Relaxed structures: C2/c Y2SiO5(10-1) on C2/m HgCdO2(100)

1 cell of Y2SiO5(10-1) on 4 of HgCdO2(100), with [010] along [010]; the film is strained by +3.6% and +3.3% in the plane and −2.1% along its normal. The learned potential PET-MAD placed the film on the substrate, for up to three pairs of terminations. DFT then relaxed up to 6 Å on each side of the interface, with the rest of the substrate held and the rest of the film rigid, and the same atoms of each slab alone.

The interface (32 Cd, 32 Hg, 144 O, 16 Si and 32 Y atoms), relaxed in r2SCAN+rVV10:
256
Lattice="6.9265 0 0 0 12.9317 0 0 0 56" pbc="T T F"
O 1.732 3.6 6.946
O 5.196 3.6 6.946
O 1.732 10.066 6.946
O 5.196 10.066 6.946
Hg 1.733 5.488 7.471
Hg 5.196 5.488 7.471
Hg 1.733 11.954 7.471
Hg 5.196 11.954 7.471
Cd 0 2.368 7.578
Cd 3.463 2.368 7.578
Cd 0 8.834 7.578
Cd 3.463 8.834 7.578
O 1.731 0.922 8.022
O 5.194 0.922 8.022
O 1.731 7.388 8.022
O 5.194 7.388 8.022
O 0.001 2.713 9.823
O 3.464 2.713 9.823
O 0.001 9.179 9.823
O 3.464 9.179 9.823
Cd 1.731 1.331 10.357
Cd 5.194 1.331 10.357
Hg 0 4.574 10.435
Hg 3.463 4.574 10.435
Cd 1.731 7.796 10.357
Cd 5.194 7.796 10.357
Hg 0 11.04 10.435
Hg 3.463 11.04 10.435
O 3.462 6.443 11.029
O 6.925 6.443 11.029
O 3.462 12.909 11.029
O 6.925 12.909 11.029
O 1.732 1.889 12.598
O 5.195 1.889 12.598
O 1.732 8.355 12.598
O 5.195 8.355 12.598
Cd 0 0.526 13.283
Cd 3.463 0.526 13.283
Hg 1.732 3.759 13.283
Hg 5.195 3.759 13.283
Cd 0 6.992 13.283
Cd 3.463 6.992 13.283
Hg 1.732 10.224 13.283
Hg 5.195 10.224 13.283
O 1.732 5.628 13.969
O 5.195 5.628 13.969
O 1.732 12.094 13.969
O 5.195 12.094 13.969
O 0 1.137 15.512
O 3.463 1.137 15.512
O 0 7.603 15.512
O 3.463 7.603 15.512
Hg 0 3.007 16.197
Hg 3.463 3.007 16.197
Cd 1.732 6.24 16.197
Cd 5.195 6.24 16.197
Hg 0 9.473 16.197
Hg 3.463 9.473 16.197
Cd 1.732 12.706 16.197
Cd 5.195 12.706 16.197
O 0 4.877 16.883
O 3.463 4.877 16.883
O 0 11.342 16.883
O 3.463 11.342 16.883
O 1.732 0.385 18.426
O 5.195 0.385 18.426
O 1.732 6.851 18.426
O 5.195 6.851 18.426
Hg 1.732 2.255 19.111
Hg 5.195 2.255 19.111
Cd 0 5.488 19.111
Cd 3.463 5.488 19.111
Hg 1.732 8.721 19.111
Hg 5.195 8.721 19.111
Cd 0 11.954 19.111
Cd 3.463 11.954 19.111
O 1.732 4.125 19.797
O 5.195 4.125 19.797
O 1.732 10.591 19.797
O 5.195 10.591 19.797
O 0 6.099 21.34
O 3.463 6.099 21.34
O 0 12.565 21.34
O 3.463 12.565 21.34
Hg 0 1.503 22.025
Hg 3.463 1.503 22.025
Cd 1.732 4.736 22.025
Cd 5.195 4.736 22.025
Hg 0 7.969 22.025
Hg 3.463 7.969 22.025
Cd 1.732 11.202 22.025
Cd 5.195 11.202 22.025
O 0 3.373 22.711
O 3.463 3.373 22.711
O 0 9.839 22.711
O 3.463 9.839 22.711
O 1.639 5.3 24.306
O 5.194 5.277 24.299
O 5.194 11.743 24.299
O 1.823 11.766 24.306
Hg 5.172 0.688 24.919
Cd 3.402 3.944 24.921
Cd 6.88 3.895 24.901
Hg 5.216 7.154 24.919
Cd 0.059 10.41 24.921
Cd 3.508 10.361 24.901
Hg 1.739 0.698 24.975
Hg 1.722 7.164 24.975
O 5.187 2.58 25.492
O 5.2 9.046 25.492
O 1.612 2.584 25.586
O 1.848 9.05 25.586
O 3.414 4.31 27.129
O 0.045 10.775 27.129
O 3.399 0.983 27.302
O 0.059 7.449 27.302
Cd 4.801 2.623 27.725
Cd 5.583 9.089 27.726
Cd 1.82 2.579 27.83
Cd 1.638 9.045 27.83
Hg 6.777 5.57 27.915
Hg 3.607 12.035 27.916
O 6.715 3.564 28.119
O 3.669 10.03 28.119
Hg 3.158 5.939 28.214
Hg 0.3 12.405 28.214
O 0.785 1.052 29.351
O 2.672 7.518 29.351
O 1.999 3.808 29.773
O 1.458 10.274 29.774
O 4.561 2.876 29.971
O 5.823 9.342 29.971
Y 6.78 3.114 30.39
Y 3.604 9.579 30.391
O 6.68 5.423 30.612
O 3.704 11.888 30.612
Si 3.222 3.347 30.782
Si 0.235 9.812 30.783
Y 1.75 6.288 31.19
Y 1.707 12.753 31.19
O 3.477 4.754 31.597
O 6.907 11.22 31.598
O 2.588 2.116 31.674
O 0.869 8.582 31.675
O 6.713 1.048 32.083
O 3.671 7.514 32.083
Y 5.402 5.7 32.416
Y 4.981 12.165 32.416
O 5.993 3.523 32.467
O 4.391 9.988 32.468
O 0.729 6.087 33.11
O 2.728 12.552 33.11
Si 6.265 2.123 33.239
Si 4.117 8.589 33.24
O 4.947 1.446 33.934
Y 2.645 1.781 33.936
O 5.435 7.911 33.935
Y 0.811 8.247 33.937
O 0.498 2.432 34.335
O 2.958 8.898 34.335
O 2.893 3.932 34.632
O 0.563 10.397 34.636
O 5.384 5.056 34.837
O 4.999 11.522 34.839
Y 0.756 4.758 34.915
Y 2.7 11.224 34.916
O 2.817 0.493 35.679
Si 4.075 4.429 35.654
O 0.637 6.957 35.68
Si 6.308 10.894 35.657
Y 5.177 0.891 36.202
Y 5.205 7.354 36.203
O 3.535 5.754 36.453
O 6.847 12.22 36.455
O 4.477 3.167 36.602
O 5.903 9.632 36.604
O 1.012 4.481 37.156
O 2.442 10.949 37.157
O 0.071 1.895 37.309
O 3.381 8.36 37.311
Y 1.743 0.297 37.556
Y 1.711 6.759 37.558
O 4.101 0.692 38.079
Si 0.612 3.22 38.106
O 6.283 7.155 38.079
Si 2.841 9.687 38.106
Y 4.257 2.909 38.844
Y 6.127 9.376 38.843
O 1.948 2.621 38.893
O 1.507 9.09 38.895
O 6.406 3.7 39.184
O 3.977 10.168 39.182
O 3.98 5.105 39.543
O 6.403 11.573 39.538
O 1.511 6.185 39.826
O 1.947 12.652 39.825
Y 6.126 5.899 39.878
Y 4.256 12.365 39.877
O 4.1 1.65 40.64
Si 2.844 5.588 40.617
O 6.28 8.118 40.639
Si 0.612 12.054 40.614
Y 1.742 2.047 41.163
Y 1.714 8.516 41.162
O 0.072 0.447 41.413
O 3.384 6.914 41.415
O 2.439 4.325 41.563
O 1.014 10.791 41.562
O 5.905 5.642 42.117
O 4.475 12.106 42.116
O 6.845 3.053 42.271
O 3.534 9.519 42.269
Y 5.175 1.452 42.518
Y 5.207 7.922 42.516
O 2.82 1.848 43.039
O 0.638 8.316 43.039
Si 6.305 4.38 43.066
Si 4.075 10.845 43.066
Y 2.663 4.069 43.803
Y 0.793 10.534 43.804
O 4.97 3.783 43.855
O 5.411 10.246 43.853
O 0.525 4.877 44.106
O 2.93 11.341 44.107
O 2.878 6.28 44.562
O 0.576 12.749 44.556
O 5.058 0.944 44.795
O 5.325 7.402 44.801
Y 2.721 0.564 44.876
Y 0.734 7.031 44.881
Si 6.335 0.259 45.603
O 2.831 2.782 45.586
Si 4.045 6.724 45.611
O 0.62 9.247 45.589
Y 5.256 3.134 46.156
Y 5.126 9.604 46.16
O 4.522 5.395 46.415
O 5.843 11.864 46.397
O 6.823 1.442 46.62
O 3.552 7.919 46.611
O 0.194 4.137 47.004
O 3.257 10.609 47.012
O 2.599 0.37 47.131
O 0.857 6.83 47.141
Y 1.936 2.679 47.471
Y 1.516 9.154 47.477
O 4.114 3.142 48.02
Si 0.535 5.438 47.986
O 6.277 9.649 48.016
Si 2.915 11.914 47.986
Y 4.175 5.157 48.539
Y 6.204 11.67 48.522
O 1.962 4.878 48.628
O 1.489 11.369 48.629
O 6.228 5.645 49.002
O 4.15 12.132 49.001

The strained slab of C2/c Y2SiO5(10-1) alone (80 O, 16 Si and 32 Y atoms), relaxed in r2SCAN+rVV10:
128
Lattice="6.9265 0 0 0 12.9317 0 0 0 33.6" pbc="T T F"
O 4.174 3.149 7.171
O 6.207 9.616 7.173
O 1.509 3.898 7.519
O 1.945 10.364 7.52
Y 6.227 3.615 7.641
Y 4.153 10.08 7.643
O 6.287 5.633 8.149
Si 2.93 3.358 8.181
Si 0.525 9.824 8.182
O 4.094 12.098 8.15
Y 1.518 6.121 8.694
Y 1.937 12.586 8.694
O 2.612 1.97 9.03
O 0.843 8.435 9.031
O 3.262 4.668 9.153
O 0.194 11.133 9.154
O 6.825 0.902 9.534
O 3.557 7.37 9.535
O 5.867 3.423 9.766
O 4.514 9.888 9.768
Y 5.132 5.674 10.003
Y 5.25 12.139 10.004
Si 6.332 2.08 10.557
O 0.622 6.015 10.576
Si 4.05 8.546 10.558
O 2.834 12.48 10.577
O 5.048 1.394 11.349
Y 2.712 1.768 11.293
Y 0.743 8.234 11.295
O 5.333 7.859 11.351
O 0.564 2.505 11.619
O 2.891 8.971 11.62
O 2.919 3.919 12.056
O 0.537 10.383 12.06
O 5.391 5.024 12.291
O 4.991 11.49 12.293
Y 0.769 4.725 12.356
Y 2.687 11.191 12.357
O 2.817 0.482 13.116
Si 4.075 4.418 13.091
O 0.637 6.946 13.117
Si 6.307 10.883 13.094
Y 5.177 0.88 13.639
Y 5.205 7.343 13.64
O 3.535 5.743 13.889
O 6.847 12.21 13.892
O 4.477 3.156 14.039
O 5.902 9.621 14.04
O 1.012 4.471 14.593
O 2.442 10.938 14.594
O 0.071 1.884 14.746
O 3.381 8.349 14.748
Y 1.743 0.286 14.993
Y 1.711 6.748 14.995
O 4.101 0.681 15.516
Si 0.612 3.209 15.543
O 6.283 7.144 15.516
Si 2.841 9.676 15.543
O 1.948 2.61 16.33
Y 4.256 2.898 16.281
O 1.506 9.079 16.332
Y 6.126 9.365 16.28
O 6.406 3.689 16.621
O 3.977 10.157 16.619
O 3.98 5.094 16.98
O 6.403 11.562 16.975
Y 6.126 5.889 17.315
O 1.51 6.174 17.263
Y 4.255 12.354 17.314
O 1.946 12.641 17.262
O 4.1 1.639 18.077
Si 2.844 5.577 18.054
O 6.28 8.107 18.076
Si 0.611 12.043 18.051
Y 1.742 2.037 18.6
Y 1.713 8.505 18.599
O 0.072 0.436 18.849
O 3.384 6.903 18.852
O 2.439 4.314 19
O 1.013 10.78 18.999
O 5.905 5.631 19.554
O 4.475 12.095 19.553
O 6.844 3.042 19.708
O 3.534 9.508 19.706
Y 5.174 1.441 19.954
Y 5.206 7.911 19.953
O 2.82 1.837 20.476
Si 6.304 4.369 20.503
O 0.638 8.305 20.476
Si 4.075 10.834 20.503
Y 2.663 4.058 21.24
Y 0.793 10.523 21.241
O 4.97 3.772 21.292
O 5.411 10.235 21.29
O 0.525 4.866 21.543
O 2.93 11.33 21.544
O 2.878 6.269 21.999
O 0.575 12.738 21.993
O 5.057 0.934 22.232
O 5.325 7.391 22.238
Y 2.721 0.553 22.313
Y 0.734 7.02 22.318
Si 6.334 0.248 23.04
O 2.831 2.771 23.023
Si 4.044 6.713 23.048
O 0.62 9.236 23.026
Y 5.255 3.123 23.593
Y 5.126 9.593 23.596
O 5.843 11.854 23.834
O 4.522 5.384 23.852
O 3.552 7.908 24.048
O 6.823 1.431 24.057
O 0.193 4.127 24.441
O 3.257 10.598 24.449
O 2.599 0.359 24.568
O 0.857 6.819 24.578
Y 1.936 2.668 24.908
Y 1.516 9.143 24.914
Si 0.535 5.427 25.423
Si 2.915 11.903 25.423
O 4.114 3.131 25.457
O 6.277 9.638 25.453
Y 4.174 5.146 25.976
Y 6.203 11.659 25.959
O 1.961 4.868 26.065
O 1.489 11.358 26.066
O 6.227 5.634 26.439
O 4.15 12.121 26.438

The interface (32 Cd, 32 Hg, 144 O, 16 Si and 32 Y atoms), relaxed in r2SCAN+rVV10:
256
Lattice="6.9265 0 0 0 12.9317 0 0 0 56" pbc="T T F"
O 1.732 3.6 6.892
O 5.196 3.6 6.892
O 1.732 10.066 6.892
O 5.196 10.066 6.892
Hg 1.733 5.488 7.416
Hg 5.196 5.488 7.416
Hg 1.733 11.954 7.416
Hg 5.196 11.954 7.416
Cd 0 2.368 7.523
Cd 3.463 2.368 7.523
Cd 0 8.834 7.523
Cd 3.463 8.834 7.523
O 1.731 0.922 7.967
O 5.194 0.922 7.967
O 1.731 7.388 7.967
O 5.194 7.388 7.967
O 0.001 2.713 9.768
O 3.464 2.713 9.768
O 0.001 9.179 9.768
O 3.464 9.179 9.768
Cd 1.731 1.331 10.302
Cd 5.194 1.331 10.302
Cd 1.731 7.796 10.302
Cd 5.194 7.796 10.302
Hg 0 4.574 10.38
Hg 3.463 4.574 10.38
Hg 0 11.04 10.38
Hg 3.463 11.04 10.38
O 3.462 6.443 10.974
O 6.925 6.443 10.974
O 3.462 12.909 10.974
O 6.925 12.909 10.974
O 1.732 1.889 12.543
O 5.195 1.889 12.543
O 1.732 8.355 12.543
O 5.195 8.355 12.543
Cd 0 0.526 13.229
Cd 3.463 0.526 13.229
Hg 1.732 3.759 13.229
Hg 5.195 3.759 13.229
Cd 0 6.992 13.229
Cd 3.463 6.992 13.229
Hg 1.732 10.224 13.229
Hg 5.195 10.224 13.229
O 1.732 5.628 13.914
O 5.195 5.628 13.914
O 1.732 12.094 13.914
O 5.195 12.094 13.914
O 0 1.137 15.457
O 3.463 1.137 15.457
O 0 7.603 15.457
O 3.463 7.603 15.457
Hg 0 3.007 16.143
Hg 3.463 3.007 16.143
Cd 1.732 6.24 16.143
Cd 5.195 6.24 16.143
Hg 0 9.473 16.143
Hg 3.463 9.473 16.143
Cd 1.732 12.706 16.143
Cd 5.195 12.706 16.143
O 0 4.877 16.828
O 3.463 4.877 16.828
O 0 11.342 16.828
O 3.463 11.342 16.828
O 1.732 0.385 18.371
O 5.195 0.385 18.371
O 1.732 6.851 18.371
O 5.195 6.851 18.371
Hg 1.732 2.255 19.056
Hg 5.195 2.255 19.056
Cd 0 5.488 19.056
Cd 3.463 5.488 19.056
Hg 1.732 8.721 19.056
Hg 5.195 8.721 19.056
Cd 0 11.954 19.056
Cd 3.463 11.954 19.056
O 1.732 4.125 19.742
O 5.195 4.125 19.742
O 1.732 10.591 19.742
O 5.195 10.591 19.742
O 0 6.099 21.285
O 3.463 6.099 21.285
O 0 12.565 21.285
O 3.463 12.565 21.285
Hg 0 1.503 21.97
Hg 3.463 1.503 21.97
Cd 1.732 4.736 21.97
Cd 5.195 4.736 21.97
Hg 0 7.969 21.97
Hg 3.463 7.969 21.97
Cd 1.732 11.202 21.97
Cd 5.195 11.202 21.97
O 0 3.373 22.656
O 3.463 3.373 22.656
O 0 9.839 22.656
O 3.463 9.839 22.656
O 1.762 5.29 24.252
O 5.169 5.296 24.266
O 1.756 11.762 24.266
O 5.162 11.756 24.252
Hg 1.776 0.729 24.833
Hg 5.166 0.728 24.805
Cd 3.469 3.884 24.836
Hg 1.758 7.193 24.804
Hg 5.148 7.195 24.834
Cd 3.456 10.35 24.836
Cd 0.011 3.981 24.922
Cd 6.912 10.446 24.922
O 1.717 2.619 25.439
O 5.238 2.62 25.405
O 1.686 9.086 25.402
O 5.206 9.085 25.44
O 3.522 1.035 26.93
O 3.401 7.5 26.928
O 6.923 3.876 27.346
O 6.925 10.341 27.345
Hg 3.348 5.635 27.521
Hg 3.573 12.101 27.521
Cd 1.707 2.391 27.704
Cd 5.214 2.403 27.665
Cd 1.708 8.868 27.66
Cd 5.215 8.857 27.706
O 3.416 3.733 28.114
O 3.504 10.198 28.113
Hg 6.618 5.599 28.27
Hg 0.298 12.066 28.267
O 0.698 0.928 29.01
O 6.208 7.389 29.016
O 4.903 2.107 29.81
O 2.006 8.573 29.807
O 3.042 5.98 29.973
O 3.864 12.446 29.973
Y 3.403 3.794 30.387
Y 3.505 10.259 30.386
O 1.314 3.427 30.579
O 5.595 9.892 30.58
Si 4.458 0.816 30.716
Si 2.448 7.282 30.715
Y 0.905 1.309 31.279
Y 6 7.773 31.281
O 5.735 0.377 31.644
O 3.241 1.535 31.589
O 1.171 6.844 31.643
O 3.664 8.001 31.59
O 5.61 5.47 31.997
O 1.296 11.938 31.997
Y 0.851 4.672 32.401
Y 6.057 11.137 32.401
O 3.178 4.413 32.581
O 3.728 10.879 32.58
O 0.987 2.5 33.153
Si 4.572 5.063 33.209
O 5.918 8.967 33.154
Si 2.335 11.529 33.209
Y 3.433 2.149 33.764
Y 3.473 8.616 33.765
O 5.163 3.739 33.975
O 1.743 10.206 33.975
O 4.249 6.353 34.134
O 2.658 12.818 34.135
O 0.719 5.014 34.663
O 6.186 11.481 34.663
O 5.249 1.142 34.849
O 1.655 7.608 34.85
Y 0.005 2.729 35.08
Y 6.9 9.199 35.082
O 2.363 2.335 35.603
Si 1.104 6.271 35.63
O 4.545 8.803 35.603
Si 5.801 12.738 35.63
Y 2.519 0.117 36.368
O 0.21 0.405 36.417
Y 4.389 6.582 36.367
O 6.695 6.868 36.419
O 2.239 5.79 36.706
O 4.668 12.258 36.708
O 4.665 4.385 37.062
O 2.242 10.853 37.067
O 0.209 3.306 37.349
Y 2.518 3.593 37.401
O 6.699 9.773 37.35
Y 4.388 10.058 37.402
Si 5.8 3.904 38.138
Si 1.107 10.37 38.141
O 2.362 1.376 38.164
O 4.543 7.84 38.163
Y 0.004 0.979 38.687
Y 6.902 7.442 38.686
O 5.261 2.579 38.936
O 1.646 9.044 38.939
O 6.202 5.166 39.086
O 0.702 11.633 39.087
O 2.737 3.852 39.64
O 4.167 10.316 39.641
O 1.797 6.439 39.792
O 5.107 12.905 39.795
Y 3.437 1.574 40.041
Y 3.469 8.036 40.04
O 1.082 1.178 40.563
Si 2.338 5.113 40.59
O 5.827 7.642 40.563
Si 4.567 11.578 40.59
Y 5.982 5.424 41.328
Y 0.926 11.889 41.327
O 3.673 5.712 41.377
O 3.232 12.175 41.379
O 1.205 4.633 41.668
O 5.702 11.097 41.666
O 5.705 3.228 42.026
O 1.202 9.692 42.022
O 3.236 2.148 42.31
O 3.672 8.613 42.309
Y 0.925 2.433 42.362
Y 5.981 8.899 42.36
O 1.079 0.215 43.123
Si 4.57 2.745 43.101
O 5.826 6.683 43.124
Si 2.337 9.211 43.098
Y 3.468 6.285 43.647
Y 3.439 12.749 43.646
O 5.109 1.419 43.899
O 1.798 7.886 43.896
O 4.196 4 44.079
O 2.71 10.467 44.076
O 0.74 2.694 44.572
O 6.17 9.162 44.57
O 1.683 5.287 44.714
O 5.223 11.752 44.711
Y 6.906 0.416 44.978
Y 6.926 6.885 44.978
Si 1.135 3.961 45.506
Si 5.772 10.427 45.505
O 2.457 0.044 45.558
O 4.45 6.513 45.558
O 6.714 4.626 46.227
O 0.192 11.093 46.227
Y 4.38 4.271 46.371
Y 2.527 10.738 46.37
O 2.237 3.498 46.629
O 4.669 9.962 46.626
O 0.235 1.112 47.093
O 6.67 7.58 47.093
Y 2.526 1.204 47.32
O 4.649 2.164 47.325
Y 4.381 7.669 47.322
O 2.257 8.63 47.323
O 4.774 5.63 48.119
O 2.136 12.098 48.12
Si 6.023 1.735 48.175
Si 0.883 8.201 48.174
Y 6.843 5.194 48.418
Y 0.068 11.662 48.418
O 6.675 3.06 48.84
O 0.23 9.524 48.841
O 5.737 0.408 49.064
O 1.171 6.874 49.062

The strained slab of C2/c Y2SiO5(10-1) alone (80 O, 16 Si and 32 Y atoms), relaxed in r2SCAN+rVV10:
128
Lattice="6.9265 0 0 0 12.9317 0 0 0 33.6" pbc="T T F"
O 4.635 2.141 7.119
O 2.271 8.606 7.117
O 3.184 5.952 7.343
O 3.722 12.418 7.341
Y 3.366 3.819 7.734
Y 3.54 10.284 7.733
Si 4.346 0.818 8.014
Si 2.558 7.285 8.014
O 1.303 3.387 8.064
O 5.601 9.852 8.065
O 5.713 0.4 8.878
Y 0.908 1.354 8.855
O 1.19 6.866 8.876
Y 5.995 7.819 8.857
O 3.195 1.433 9.077
O 3.708 7.9 9.078
O 5.704 5.526 9.539
O 1.2 11.993 9.54
Y 0.919 4.744 9.806
Y 5.985 11.21 9.806
O 3.251 4.393 9.935
O 3.653 10.859 9.935
O 0.997 2.505 10.619
O 5.907 8.972 10.62
Si 4.598 5.058 10.657
Si 2.306 11.524 10.657
Y 3.459 2.132 11.192
Y 3.445 8.599 11.193
O 5.149 3.731 11.448
O 1.755 10.198 11.448
O 4.202 6.322 11.595
O 2.702 12.787 11.596
O 0.737 5.018 12.091
O 6.166 11.485 12.092
O 5.267 1.138 12.268
O 1.635 7.604 12.27
Y 0.004 2.731 12.522
Y 6.899 9.201 12.524
O 2.362 2.337 13.045
O 4.544 8.805 13.045
Si 1.102 6.273 13.072
Si 5.8 12.74 13.072
Y 2.518 0.119 13.81
Y 4.388 6.584 13.809
O 0.209 0.407 13.859
O 6.694 6.87 13.861
O 2.238 5.792 14.148
O 4.667 12.26 14.15
O 4.664 4.387 14.504
O 2.241 10.855 14.508
O 0.208 3.308 14.791
Y 2.517 3.595 14.842
O 6.698 9.775 14.792
Y 4.387 10.06 14.844
O 2.361 1.378 15.606
Si 5.799 3.906 15.58
O 4.542 7.842 15.605
Si 1.105 10.372 15.583
Y 0.003 0.981 16.129
Y 6.901 7.444 16.128
O 5.26 2.581 16.378
O 1.645 9.046 16.381
O 6.201 5.168 16.528
O 0.7 11.635 16.529
O 2.736 3.854 17.082
O 4.166 10.318 17.083
O 1.795 6.441 17.234
O 5.106 12.907 17.236
Y 3.436 1.576 17.483
Y 3.467 8.038 17.482
O 1.081 1.18 18.005
Si 2.337 5.115 18.032
O 5.825 7.644 18.005
Si 4.566 11.58 18.032
Y 5.981 5.426 18.77
O 3.672 5.714 18.819
Y 0.925 11.891 18.769
O 3.231 12.177 18.821
O 1.204 4.635 19.11
O 5.701 11.099 19.108
O 5.704 3.23 19.468
O 1.201 9.694 19.464
O 3.235 2.15 19.752
Y 0.924 2.436 19.804
O 3.671 8.615 19.751
Y 5.98 8.902 19.802
Si 4.569 2.748 20.543
Si 2.336 9.213 20.54
O 1.078 0.217 20.565
O 5.824 6.685 20.566
Y 3.466 6.288 21.089
Y 3.438 12.751 21.088
O 5.108 1.422 21.341
O 1.796 7.888 21.338
O 4.195 4.002 21.521
O 2.709 10.469 21.517
O 0.739 2.696 22.014
O 6.169 9.164 22.012
O 1.682 5.29 22.156
O 5.221 11.754 22.153
Y 6.905 0.419 22.42
Y 6.925 6.887 22.421
Si 1.133 3.963 22.948
Si 5.771 10.429 22.947
O 2.456 0.046 23
O 4.449 6.515 23
O 6.712 4.628 23.669
O 0.191 11.095 23.669
Y 4.379 4.274 23.813
Y 2.526 10.74 23.812
O 2.236 3.5 24.071
O 4.668 9.964 24.068
O 0.234 1.114 24.535
O 6.669 7.582 24.534
Y 2.525 1.206 24.762
O 4.648 2.166 24.767
Y 4.38 7.671 24.764
O 2.256 8.632 24.765
Si 6.022 1.738 25.616
O 4.773 5.632 25.561
Si 0.881 8.204 25.616
O 2.134 12.1 25.562
Y 6.842 5.196 25.86
Y 0.067 11.664 25.86
O 6.674 3.062 26.282
O 0.229 9.526 26.283
O 5.736 0.41 26.506
O 1.17 6.877 26.504
